Relaxed structures: Pm-3m RuAl(110) on Pm-3m LaPd3(110)

2 cells of RuAl(110) on 1 of LaPd3(110), with [1-10] along [001]; the film is strained by −0.7% and −0.7% in the plane and +0.6% along its normal. The learned potential PET-MAD placed the film on the substrate, for up to three pairs of terminations. DFT then relaxed up to 6 Å on each side of the interface, with the rest of the substrate held and the rest of the film rigid, and the same atoms of each slab alone.

The interface (12 Al, 4 La, 12 Pd and 12 Ru atoms), relaxed in r2SCAN+rVV10:
40
Lattice="4.1837 0 0 0 5.9167 0 0 0 35.84" pbc="T T F"
La 0.005 0.014 6.605
Pd 0.001 2.962 6.83
Pd 2.094 1.433 8.033
Pd 2.096 4.492 8.033
Pd 0.004 0.005 9.512
La 4.181 2.961 9.628
Pd 2.092 1.474 11.065
Pd 2.09 4.446 11.061
La 4.183 0 12.549
Pd 4.182 2.959 12.539
Pd 2.09 1.509 13.973
Pd 2.09 4.406 13.972
Pd 4.18 5.914 15.531
La 4.181 2.955 15.588
Pd 2.088 1.326 16.755
Pd 2.088 4.582 16.755
Ru 4.18 1.459 18.643
Ru 4.18 4.447 18.643
Al 2.088 2.953 18.746
Al 2.088 5.911 18.885
Al 4.179 2.953 20.767
Al 4.179 5.911 20.791
Ru 2.087 1.492 20.853
Ru 2.087 4.413 20.853
Ru 4.179 1.474 22.92
Ru 4.179 4.431 22.92
Al 2.087 5.911 22.94
Al 2.087 2.952 22.958
Al 4.178 2.952 25.038
Al 4.178 5.91 25.038
Ru 2.087 1.473 25.053
Ru 2.087 4.431 25.053
Ru 4.179 1.473 27.135
Ru 4.179 4.431 27.135
Al 2.087 2.952 27.164
Al 2.087 5.91 27.164
Al 4.178 2.954 29.219
Al 4.178 5.912 29.219
Ru 2.086 1.474 29.251
Ru 2.086 4.433 29.251

The slab of Pm-3m LaPd3(110) alone (4 La and 12 Pd atoms), relaxed in r2SCAN+rVV10:
16
Lattice="4.1837 0 0 0 5.9167 0 0 0 24" pbc="T T F"
La 0.005 0.014 6.956
Pd 0.001 2.962 7.181
Pd 2.094 1.433 8.383
Pd 2.096 4.492 8.384
Pd 0.004 0.005 9.863
La 4.181 2.961 9.978
Pd 2.092 1.474 11.415
Pd 2.09 4.446 11.412
La 4.183 0.001 12.892
Pd 4.183 2.959 12.891
Pd 2.091 1.504 14.313
Pd 2.091 4.413 14.312
Pd 4.183 -0.001 15.789
La 4.183 2.958 15.954
Pd 2.091 1.373 17.067
Pd 2.091 4.543 17.066

The strained slab of Pm-3m RuAl(110) alone (12 Al and 12 Ru atoms), relaxed in r2SCAN+rVV10:
24
Lattice="4.1837 0 0 0 5.9167 0 0 0 24" pbc="T T F"
Ru 4.176 1.469 6.734
Ru 4.176 4.428 6.734
Al 2.084 2.949 6.753
Al 2.084 5.907 6.754
Ru 2.084 1.469 8.848
Al 4.176 2.948 8.833
Ru 2.084 4.428 8.848
Al 4.176 5.907 8.834
Ru 4.175 1.469 10.938
Al 2.083 2.948 10.947
Ru 4.175 4.427 10.938
Al 2.083 5.907 10.947
Al 4.173 2.948 13.047
Al 4.173 5.906 13.047
Ru 2.083 1.469 13.061
Ru 2.083 4.427 13.061
Ru 4.174 1.468 15.143
Ru 4.174 4.427 15.143
Al 2.083 2.948 15.173
Al 2.083 5.906 15.173
Al 4.174 2.949 17.228
Al 4.174 5.908 17.228
Ru 2.081 1.47 17.259
Ru 2.081 4.428 17.259

The interface (12 Al, 4 La, 12 Pd and 12 Ru atoms), relaxed in r2SCAN+rVV10:
40
Lattice="4.1837 0 0 0 5.9167 0 0 0 38.4" pbc="T T F"
Pd 2.09 0.977 7.531
La 0.005 2.943 8.446
Pd 4.183 5.822 8.804
Pd 2.093 4.38 10.063
Pd 2.094 1.546 10.166
Pd 0.002 2.982 11.525
La 0.001 5.916 11.61
Pd 2.092 1.479 13.056
Pd 2.092 4.438 13.056
La 4.182 2.969 14.531
Pd 4.181 0.028 14.563
Pd 2.088 4.533 15.882
Pd 2.086 1.482 15.989
Pd 4.171 2.715 17.552
La 4.175 5.906 17.672
Pd 2.079 3.919 18.48
Ru 4.167 1.11 20.35
Ru 4.168 3.991 20.296
Al 2.075 5.514 20.425
Al 2.075 2.505 20.473
Al 4.166 5.486 22.44
Ru 2.074 1.047 22.502
Al 4.166 2.557 22.466
Ru 2.074 4.029 22.503
Ru 4.165 1.059 24.575
Al 2.073 2.54 24.594
Ru 4.165 4.022 24.584
Al 2.073 5.5 24.604
Ru 2.073 1.062 26.707
Al 4.164 2.541 26.693
Ru 2.073 4.021 26.707
Al 4.164 5.5 26.693
Ru 4.165 1.062 28.789
Al 2.073 2.541 28.819
Ru 4.165 4.02 28.789
Al 2.073 5.499 28.819
Ru 2.072 1.063 30.905
Al 4.165 2.543 30.874
Ru 2.072 4.022 30.905
Al 4.165 5.501 30.874

The slab of Pm-3m LaPd3(110) alone (4 La and 12 Pd atoms), relaxed in r2SCAN+rVV10:
16
Lattice="4.1837 0 0 0 5.9167 0 0 0 25.6" pbc="T T F"
Pd 2.09 0.977 7.278
La 0.005 2.943 8.193
Pd 4.183 5.822 8.551
Pd 2.093 4.38 9.809
Pd 2.094 1.546 9.913
Pd 0.002 2.982 11.272
La 0.001 5.916 11.357
Pd 2.092 1.479 12.803
Pd 2.092 4.438 12.803
La 0 2.958 14.23
Pd 0 0.013 14.339
Pd 2.092 4.481 15.698
Pd 2.092 1.431 15.799
Pd 0 2.869 17.073
La 4.181 0.001 17.386
Pd 2.092 3.995 18.319

The interface (12 Al, 4 La, 12 Pd and 12 Ru atoms), relaxed in r2SCAN+rVV10:
40
Lattice="4.1837 0 0 0 5.9167 0 0 0 38.4" pbc="T T F"
Pd 2.095 1.39 7.641
Pd 2.094 4.548 7.644
La 0.001 2.969 8.695
Pd 0.004 0.011 8.886
Pd 2.094 1.533 10.399
Pd 2.094 4.392 10.398
La 0 0.003 11.758
Pd 0.002 2.963 11.81
Pd 2.092 1.496 13.266
Pd 2.092 4.429 13.265
Pd 4.183 0.007 14.742
La 0 2.964 14.814
Pd 2.091 1.371 16.083
Pd 2.091 4.565 16.08
La 4.181 0.002 17.851
Pd 2.088 2.972 18.214
Ru 4.18 2.97 20.119
Ru 4.18 0.012 20.28
Al 2.088 1.507 20.29
Al 2.088 4.434 20.291
Ru 2.088 0.013 22.338
Al 4.179 1.535 22.338
Al 4.179 4.407 22.338
Ru 2.088 2.971 22.356
Ru 4.179 0.013 24.435
Al 2.087 1.488 24.453
Ru 4.179 2.971 24.456
Al 2.087 4.455 24.453
Ru 2.087 0.013 26.569
Al 4.178 1.492 26.554
Ru 2.087 2.971 26.569
Al 4.178 4.45 26.554
Ru 4.179 0.013 28.651
Al 2.088 1.492 28.68
Ru 4.179 2.971 28.651
Al 2.088 4.45 28.68
Al 4.179 1.494 30.735
Al 4.179 4.452 30.735
Ru 2.086 0.014 30.767
Ru 2.086 2.973 30.767

The slab of Pm-3m LaPd3(110) alone (4 La and 12 Pd atoms), relaxed in r2SCAN+rVV10:
16
Lattice="4.1837 0 0 0 5.9167 0 0 0 24" pbc="T T F"
Pd 2.095 1.39 6.964
Pd 2.094 4.548 6.966
La 0.001 2.969 8.017
Pd 0.004 0.011 8.208
Pd 2.094 1.533 9.721
Pd 2.094 4.392 9.721
La 0 0.003 11.081
Pd 0.002 2.963 11.133
Pd 2.093 1.464 12.615
Pd 2.093 4.459 12.616
La 0.001 2.961 14.011
Pd 0.001 0.003 14.12
Pd 2.093 1.459 15.626
Pd 2.093 4.462 15.626
Pd 0.001 2.961 16.845
La 0.001 0.003 16.989
